Relaxed point defects in CsTlF4 (Pbcm)

Each is one defect in a periodic cell, named by the atoms that it adds and removes. Nearby atoms may have rearranged, and its site needn't be the most stable one. Unless it was free, the lattice is the bulk crystal's, which may come from another functional.

Cr in place of one Tl atom (CrCs8F32Tl7, atomic moments summing to 2.7 μB), loosely relaxed in r2SCAN:
48
Lattice="6.564 8.4591 0 6.564 -8.4591 0 6.564 0 -8.5546" pbc="T T T"
Tl 13.095 -4.369 -8.548
F 12.464 -2.172 -8.475
Cr 6.564 -0.011 -8.544
Tl 13.128 -0.013 -8.544
Tl 13.16 4.344 -8.54
F 12.549 6.571 -8.501
F 15.107 -0.529 -8.155
F 11.139 -4.804 -8.072
F 8.319 -0.519 -8.118
F 11.206 3.872 -8.083
F 6.129 0.161 -6.639
Cs 9.689 1.696 -6.488
F 13.775 -4.201 -6.414
Cs 9.955 -2.483 -6.446
F 12.656 0.198 -6.357
Cs 16.278 1.665 -6.44
F 13.828 4.308 -6.402
Cs 9.884 5.944 -6.357
F 11.205 3.638 -4.773
F 11.184 -4.789 -4.747
F 8.549 -0.549 -4.724
F 15.058 -0.542 -4.525
F 5.794 -2.131 -4.418
Tl 6.583 -0.03 -4.393
F 12.38 -2.119 -4.289
Tl 6.562 4.217 -4.266
Tl 13.126 4.216 -4.267
F 7.307 2.093 -4.241
Tl 13.105 0.004 -4.138
F 13.895 2.104 -4.116
F 4.63 0.514 -4.006
F 8.481 -3.666 -3.755
F 11.139 0.521 -3.804
F 8.503 4.765 -3.785
Cs 9.804 -5.971 -2.174
F 7.033 -0.228 -2.175
F 5.862 -4.334 -2.131
Cs 3.415 -1.694 -2.092
Cs 9.738 2.458 -2.086
F 5.91 4.181 -2.118
Cs 10.003 -1.729 -2.04
F 13.563 -0.182 -1.893
F 8.553 4.777 -0.46
F 8.488 -3.901 -0.443
F 4.586 0.501 -0.378
F 11.372 0.495 -0.414
F 7.227 2.146 -0.061
F 7.143 -6.594 -0.031

Cr in place of one Tl atom (CrCs8F32Tl7, charge +2, atomic moments summing to 0.9 μB), relaxed in r2SCAN:
48
Lattice="6.564 8.4591 0 6.564 -8.4591 0 6.564 0 -8.5546" pbc="T T T"
Tl 13.06 -4.235 -8.549
F 12.65 6.721 -8.487
F 12.389 -2.119 -8.391
F 8.203 -0.425 -8.208
F 11.186 -4.951 -8.123
F 15.101 -0.514 -8.149
F 11.208 4.023 -8.119
F 6.22 0.162 -6.797
Cs 9.758 1.867 -6.482
F 13.767 -4.249 -6.44
Cs 9.979 -2.563 -6.399
F 12.616 0.358 -6.395
F 13.829 4.182 -6.43
Cs 16.075 1.788 -6.335
Cs 9.825 5.983 -6.306
F 8.521 -0.469 -4.975
F 11.2 -4.798 -4.748
F 11.185 3.69 -4.721
F 5.876 -2.098 -4.534
F 12.373 -2.099 -4.369
F 15.033 -0.484 -4.441
Tl 6.564 -4.229 -4.278
Tl 6.639 -0.014 -4.31
Tl 6.564 4.229 -4.278
Tl 13.053 0.014 -4.248
F 7.32 2.099 -4.187
F 4.659 0.484 -4.116
F 13.815 2.098 -4.023
F 8.507 -3.689 -3.836
F 8.493 4.798 -3.808
F 11.17 0.469 -3.586
Cs 9.866 -5.983 -2.252
Cs 3.617 -1.788 -2.221
F 7.077 -0.359 -2.163
Cs 9.715 2.563 -2.158
F 5.863 -4.182 -2.126
Cs 9.936 -1.867 -2.076
F 5.925 4.248 -2.116
F 13.473 -0.162 -1.761
F 8.484 -4.022 -0.438
F 11.489 0.425 -0.35
F 4.594 0.514 -0.411
F 8.507 4.95 -0.434
F 7.304 2.119 -0.165
F 7.043 -6.72 -0.07
Cr 0 0 -0.001
Tl 6.565 0 -0.002
Tl 6.633 4.234 -0.007

Fe in place of one Tl atom (Cs8F32FeTl7, charge -1), relaxed in r2SCAN:
48
Lattice="6.564 8.4591 0 6.564 -8.4591 0 6.564 0 -8.5546" pbc="T T T"
F 12.495 -2.164 -8.514
Tl 13.16 4.423 -8.546
F 12.467 6.619 -8.543
F 15.124 -0.505 -8.183
F 11.104 -4.771 -8.063
F 11.191 3.884 -8.105
F 8.265 -0.593 -8.04
F 6.029 0.194 -6.682
Cs 9.966 -2.458 -6.459
Cs 9.645 1.692 -6.53
Cs 16.317 1.651 -6.474
F 13.787 -4.175 -6.416
F 12.677 0.171 -6.365
F 13.852 4.361 -6.404
Cs 9.898 5.956 -6.386
F 11.179 -4.784 -4.766
F 11.197 3.635 -4.83
F 8.57 -0.537 -4.721
F 15.079 -0.538 -4.549
Tl 6.574 -0.017 -4.464
F 5.767 -2.119 -4.412
Tl 6.564 -4.229 -4.278
F 12.375 -2.112 -4.288
F 7.318 2.115 -4.273
Tl 6.565 4.231 -4.279
Tl 13.118 0.018 -4.096
F 13.926 2.119 -4.143
F 4.612 0.54 -4.007
F 11.126 0.539 -3.837
F 8.514 4.787 -3.79
F 8.496 -3.636 -3.728
Cs 9.797 -5.955 -2.172
F 5.839 -4.361 -2.153
F 7.014 -0.168 -2.192
Cs 3.377 -1.651 -2.082
Cs 9.726 2.459 -2.099
F 5.907 4.177 -2.141
Cs 10.046 -1.693 -2.028
F 13.655 -0.197 -1.878
F 8.504 -3.888 -0.451
F 11.424 0.59 -0.517
F 8.588 4.769 -0.493
F 4.569 0.504 -0.372
F 7.225 -6.624 -0.014
Tl 6.533 -4.427 -0.011
Tl 6.564 -0.001 -0.002
F 7.2 2.163 -0.044
Fe 6.563 8.458 -0.001

Fe in place of one Tl atom (Cs8F32FeTl7, charge +1, atomic moments summing to 3.9 μB), loosely relaxed in r2SCAN:
48
Lattice="6.564 8.4591 0 6.564 -8.4591 0 6.564 0 -8.5546" pbc="T T T"
Tl 13.171 4.317 -8.553
F 12.447 -2.148 -8.489
F 12.596 6.622 -8.523
F 15.123 -0.471 -8.186
F 8.209 -0.448 -8.19
F 11.155 -4.859 -8.097
F 11.206 3.919 -8.101
F 6.171 0.145 -6.698
F 13.762 -4.175 -6.432
Cs 9.995 -2.517 -6.431
F 12.632 0.219 -6.377
Cs 9.753 1.772 -6.449
Cs 16.148 1.756 -6.368
F 13.827 4.316 -6.419
Cs 9.858 5.974 -6.366
F 11.187 -4.776 -4.75
F 8.543 -0.534 -4.817
F 11.191 3.684 -4.758
F 15.052 -0.523 -4.499
F 5.821 -2.107 -4.431
Tl 6.603 -0.01 -4.377
Tl 6.564 -4.229 -4.279
F 12.369 -2.104 -4.29
F 7.324 2.104 -4.267
Tl 6.564 4.229 -4.278
Tl 13.089 0.01 -4.181
F 4.641 0.524 -4.059
F 13.87 2.107 -4.129
F 8.5 -3.683 -3.798
F 8.504 4.775 -3.805
F 11.15 0.534 -3.74
Cs 9.832 -5.975 -2.191
Cs 3.542 -1.755 -2.19
F 7.061 -0.221 -2.181
F 5.866 -4.318 -2.138
Cs 9.941 -1.773 -2.107
Cs 9.698 2.516 -2.125
F 5.929 4.175 -2.124
F 13.525 -0.144 -1.861
F 8.487 -3.918 -0.455
F 8.538 4.858 -0.459
F 11.486 0.449 -0.369
F 4.57 0.472 -0.372
F 7.245 2.147 -0.069
F 7.099 -6.621 -0.036
Tl 6.521 -4.317 -0.003
Fe 0.002 0 -0.002
Tl 6.564 0 -0.002

Fe in place of one Tl atom (Cs8F32FeTl7, charge -3), loosely relaxed in r2SCAN:
48
Lattice="6.564 8.4591 0 6.564 -8.4591 0 6.564 0 -8.5546" pbc="T T T"
F 13.89 -6.673 -8.511
F 12.319 -2.537 -8.482
Fe 6.567 -0.012 -8.542
Tl 13.127 -0.013 -8.543
Tl 13.25 4.563 -8.53
F 15.609 -0.51 -8.137
F 11.255 3.991 -8.063
F 11.023 -5.062 -7.982
F 8.08 -0.72 -7.737
F 5.852 0.27 -6.751
Cs 10.078 -2.476 -6.518
Cs 9.805 1.629 -6.539
F 13.745 -4.248 -6.401
F 13.929 4.4 -6.355
Cs 9.779 5.915 -6.38
Cs 16.016 1.621 -6.349
F 12.656 0.287 -5.994
F 8.646 -0.57 -4.872
F 11.167 -4.797 -4.768
F 11.207 3.584 -4.843
F 5.743 -2.171 -4.598
Tl 6.612 -0.049 -4.639
F 15.059 -0.592 -4.395
F 7.34 2.123 -4.335
Tl 6.561 4.217 -4.266
Tl 13.126 4.216 -4.267
F 12.349 -2.149 -4.196
F 4.629 0.563 -4.135
Tl 13.077 0.023 -3.89
F 13.943 2.144 -3.934
F 8.519 4.766 -3.761
F 8.481 -3.613 -3.692
F 11.041 0.539 -3.659
F 7.029 -0.317 -2.536
F 5.76 -4.423 -2.177
Cs 3.679 -1.648 -2.181
Cs 9.903 -5.946 -2.147
F 5.933 4.222 -2.131
Cs 9.89 -1.665 -1.993
Cs 9.611 2.446 -2.017
F 13.848 -0.288 -1.777
F 11.621 0.698 -0.795
F 8.665 5.038 -0.554
F 8.433 -4.013 -0.466
F 4.087 0.485 -0.4
F 7.371 2.515 -0.051
Tl 6.438 -4.587 -0.004
F 5.806 6.65 -0.02

Fe in place of one Tl atom (Cs8F32FeTl7, charge -2, atomic moments summing to 1 μB), loosely relaxed in r2SCAN:
48
Lattice="6.564 8.4591 0 6.564 -8.4591 0 6.564 0 -8.5546" pbc="T T T"
Tl 13.129 -0.012 -8.545
Tl 13.175 4.394 -8.517
Fe 13.127 8.446 -8.543
F 12.456 -2.255 -8.438
F 12.485 6.629 -8.372
F 15.266 -0.544 -8.166
F 11.082 -4.925 -8.077
F 8.263 -0.544 -8.026
F 11.168 3.918 -8.03
F 6.076 0.294 -6.703
Cs 10.01 -2.526 -6.471
Cs 9.688 1.685 -6.507
F 13.797 -4.294 -6.435
Cs 16.198 1.639 -6.418
F 13.927 4.25 -6.363
Cs 9.811 5.926 -6.352
F 12.691 0.264 -6.275
F 11.097 -4.813 -4.759
F 8.608 -0.602 -4.812
F 11.214 3.591 -4.822
F 5.766 -2.16 -4.533
F 15.098 -0.528 -4.465
Tl 6.603 -0.04 -4.449
F 12.348 -2.099 -4.311
Tl 6.56 4.216 -4.265
Tl 13.126 4.217 -4.267
F 7.339 2.074 -4.221
Tl 13.087 0.014 -4.084
F 4.592 0.502 -4.066
F 13.92 2.133 -4
F 8.587 4.788 -3.771
F 8.473 -3.619 -3.704
F 11.083 0.575 -3.72
F 7.003 -0.291 -2.258
Cs 9.874 -5.955 -2.18
F 5.765 -4.277 -2.168
Cs 3.495 -1.666 -2.116
Cs 9.682 2.5 -2.064
F 5.885 4.269 -2.095
Cs 10.004 -1.713 -2.024
F 13.615 -0.321 -1.829
F 8.524 -3.945 -0.495
F 11.428 0.518 -0.506
F 8.609 4.899 -0.455
F 4.427 0.519 -0.367
F 7.206 -6.655 -0.16
F 7.237 2.229 -0.098
Tl 6.516 -4.42 -0.015

Fe in place of one Tl atom (Cs8F32FeTl7, atomic moments summing to 4.9 μB), loosely relaxed in r2SCAN:
48
Lattice="6.564 8.4591 0 6.564 -8.4591 0 6.564 0 -8.5546" pbc="T T T"
F 12.447 -2.15 -8.484
F 12.545 6.53 -8.517
F 15.107 -0.509 -8.166
F 11.148 -4.787 -8.082
F 8.316 -0.489 -8.147
F 11.199 3.823 -8.095
F 6.125 0.167 -6.603
Cs 9.946 -2.484 -6.459
Cs 9.696 1.705 -6.472
F 13.791 -4.179 -6.423
F 12.637 0.222 -6.379
Cs 16.283 1.68 -6.438
F 13.821 4.327 -6.415
Cs 9.901 5.95 -6.395
F 11.188 -4.777 -4.766
F 11.203 3.654 -4.783
F 8.542 -0.549 -4.731
F 15.067 -0.539 -4.591
F 5.788 -2.118 -4.407
Tl 6.577 -0.014 -4.381
Tl 6.564 -4.23 -4.279
F 12.378 -2.107 -4.321
Tl 6.565 4.23 -4.279
Tl 13.115 0.014 -4.176
F 7.314 2.107 -4.236
F 13.904 2.118 -4.149
F 4.625 0.54 -3.966
F 8.489 -3.655 -3.775
F 11.15 0.548 -3.826
F 8.506 4.778 -3.793
Cs 9.792 -5.95 -2.162
F 7.055 -0.222 -2.178
F 5.871 -4.327 -2.143
Cs 3.41 -1.68 -2.119
Cs 9.995 -1.705 -2.085
Cs 9.747 2.484 -2.098
F 5.903 4.179 -2.135
F 13.567 -0.167 -1.954
F 8.493 -3.823 -0.463
F 8.545 4.787 -0.476
F 4.585 0.509 -0.39
F 11.376 0.488 -0.409
F 7.246 2.15 -0.073
F 7.146 -6.53 -0.04
Tl 6.542 -4.33 -0.003
Fe 0 0 -0.001
Tl 6.564 0 -0.001
Tl 6.586 4.33 0

Fe in place of one Tl atom (Cs8F32FeTl7, charge +2, atomic moments summing to 2.9 μB), loosely relaxed in r2SCAN:
48
Lattice="6.564 8.4591 0 6.564 -8.4591 0 6.564 0 -8.5546" pbc="T T T"
Tl 13.054 -4.234 -8.55
F 12.645 6.745 -8.502
F 12.383 -2.12 -8.433
F 8.213 -0.433 -8.194
F 11.174 -4.914 -8.107
F 15.097 -0.52 -8.147
F 11.216 4.025 -8.111
F 6.207 0.151 -6.82
Cs 9.767 1.83 -6.459
F 13.758 -4.217 -6.443
Cs 9.97 -2.543 -6.408
F 12.611 0.321 -6.396
F 13.83 4.239 -6.431
Cs 16.098 1.787 -6.348
Cs 9.827 5.982 -6.301
F 8.542 -0.5 -4.881
F 11.197 -4.781 -4.749
F 11.189 3.698 -4.733
F 5.865 -2.096 -4.505
F 15.031 -0.492 -4.407
Tl 6.564 -4.23 -4.279
F 12.373 -2.095 -4.317
Tl 6.64 -0.018 -4.31
Tl 6.564 4.229 -4.278
Tl 13.052 0.017 -4.249
F 4.661 0.491 -4.151
F 7.319 2.094 -4.24
F 13.827 2.095 -4.052
F 8.503 -3.698 -3.824
F 8.495 4.78 -3.807
F 11.15 0.499 -3.677
Cs 9.865 -5.982 -2.255
Cs 3.594 -1.787 -2.209
F 7.081 -0.322 -2.162
F 5.863 -4.24 -2.126
Cs 9.925 -1.83 -2.098
Cs 9.724 2.542 -2.149
F 5.934 4.217 -2.114
F 13.486 -0.15 -1.739
F 8.477 -4.024 -0.444
F 11.48 0.434 -0.364
F 4.595 0.519 -0.411
F 8.518 4.914 -0.449
F 7.047 -6.744 -0.056
F 7.309 2.12 -0.124
Fe 0.001 0 -0.002
Tl 6.564 0 -0.002
Tl 6.639 4.234 -0.006
